Relaxed structures: Hg0.6875Cd0.3125Te/Zn0.25Cd0.75Te on Zn0.25Cd0.75Te(001)

Each layer is strained to the substrate's lattice, and an alloy is one quasirandom cell.

Bulk Hg0.6875Cd0.3125Te, strained in its (001) plane (5 Cd, 11 Hg and 16 Te atoms), relaxed in r2SCAN+rVV10:
32
Lattice="9.0764 0 0 0 9.0764 0 0 0 13.3826" pbc="T T T"
Hg -0.001 0 0.835
Cd 4.538 -0.001 0.836
Hg 0 4.539 0.834
Hg 4.539 4.539 0.836
Te 2.271 0 2.506
Te 6.804 0.001 2.507
Te 2.268 4.538 2.508
Te 6.808 4.538 2.509
Hg 2.269 2.269 4.182
Hg 6.807 2.269 4.183
Hg 2.269 6.807 4.181
Hg 6.807 6.808 4.182
Te 0 2.269 5.855
Te 4.538 2.272 5.859
Te 0 6.808 5.854
Te 4.538 6.804 5.858
Hg -0.001 0 7.528
Hg 4.539 -0.001 7.529
Hg 0 4.539 7.528
Cd 4.539 4.537 7.529
Te 6.808 0 9.208
Te 2.274 4.543 9.2
Te 6.802 4.538 9.204
Te 2.268 9.072 9.204
Hg 2.27 2.269 10.873
Cd 6.807 2.271 10.872
Cd 2.27 6.806 10.875
Cd 6.806 6.806 10.873
Te 4.544 2.264 12.547
Te 9.073 2.27 12.542
Te 0 6.807 12.538
Te 4.538 6.813 12.543

A superlattice of the two layers (23 Cd, 18 Hg, 48 Te and 7 Zn atoms), relaxed in r2SCAN:
96
Lattice="9.0764 0 0 0 9.0764 0 0 0 39.3184" pbc="T T T"
Hg 0.029 4.546 0.81
Hg 4.508 4.546 0.759
Hg 0.027 9.072 0.824
Cd 4.501 9.072 0.808
Te 6.796 0 2.446
Te 6.793 4.541 2.427
Te 2.282 4.542 2.506
Te 2.275 9.074 2.527
Hg 6.804 2.275 4.135
Hg 6.803 6.804 4.136
Hg 2.273 2.276 4.182
Hg 2.273 6.803 4.187
Te 4.553 2.272 5.844
Te 9.063 2.272 5.834
Te 4.553 6.802 5.847
Te 9.062 6.807 5.835
Hg 4.546 0 7.521
Hg 9.071 0.002 7.518
Cd 4.548 4.536 7.52
Hg 9.073 4.539 7.518
Te 6.808 0.002 9.214
Te 2.277 4.542 9.189
Te 6.803 4.54 9.203
Te 2.271 9.071 9.198
Hg 2.277 2.272 10.878
Cd 6.804 2.278 10.875
Cd 2.277 6.8 10.88
Cd 6.803 6.802 10.878
Te 9.072 2.277 12.541
Te 0 6.802 12.536
Te 4.549 2.279 12.567
Te 4.543 6.799 12.562
Cd 4.549 -0.001 14.225
Hg 9.071 0.001 14.211
Hg 9.073 4.54 14.231
Hg 4.55 4.538 14.277
Te 2.268 -0.001 15.868
Te 2.25 4.541 15.922
Te 6.814 9.075 15.904
Te 6.836 4.542 15.957
Hg 2.237 2.248 17.568
Hg 6.851 2.249 17.614
Hg 2.237 6.83 17.574
Hg 6.851 6.83 17.625
Te 4.521 2.268 19.224
Te 4.519 6.809 19.224
Te 0.031 2.154 19.335
Te 0.033 6.923 19.335
Zn 0.059 0 20.896
Cd 4.483 0 20.886
Cd 0.058 4.539 20.862
Cd 4.471 4.538 20.878
Te 6.91 9.062 22.347
Te 6.805 4.555 22.437
Te 2.172 9.074 22.537
Te 2.26 4.544 22.628
Zn 2.243 2.25 24.026
Cd 6.815 2.244 24.022
Zn 2.244 6.83 24.041
Cd 6.817 6.837 24.076
Te 4.427 2.257 25.537
Te 0.097 2.269 25.569
Te 0.115 6.807 25.617
Te 4.411 6.815 25.585
Cd 4.474 0.019 27.247
Cd 0.059 0.021 27.257
Cd 0.055 4.517 27.265
Cd 4.468 4.514 27.252
Te 6.805 0.001 28.835
Te 6.807 4.537 28.861
Te 2.268 0.104 28.992
Te 2.254 4.42 29.02
Cd 6.836 2.254 30.536
Cd 2.249 6.814 30.524
Cd 6.844 6.822 30.529
Zn 2.245 2.244 30.551
Te 4.429 2.266 32.043
Te 0.114 2.165 32.139
Te 4.536 6.803 32.143
Te 0.021 6.913 32.237
Zn 0.077 0.027 33.748
Cd 0.068 4.511 33.734
Cd 4.476 0.028 33.756
Cd 4.456 4.504 33.754
Te 6.919 0.03 35.186
Te 6.804 4.519 35.29
Te 2.17 0.007 35.413
Te 2.256 4.535 35.517
Zn 2.243 2.244 36.911
Cd 6.819 2.241 36.922
Zn 2.242 6.834 36.904
Cd 6.817 6.844 36.87
Te 4.426 2.24 38.424
Te 0.089 6.815 38.445
Te 4.436 6.84 38.401
Te 0.101 2.264 38.467
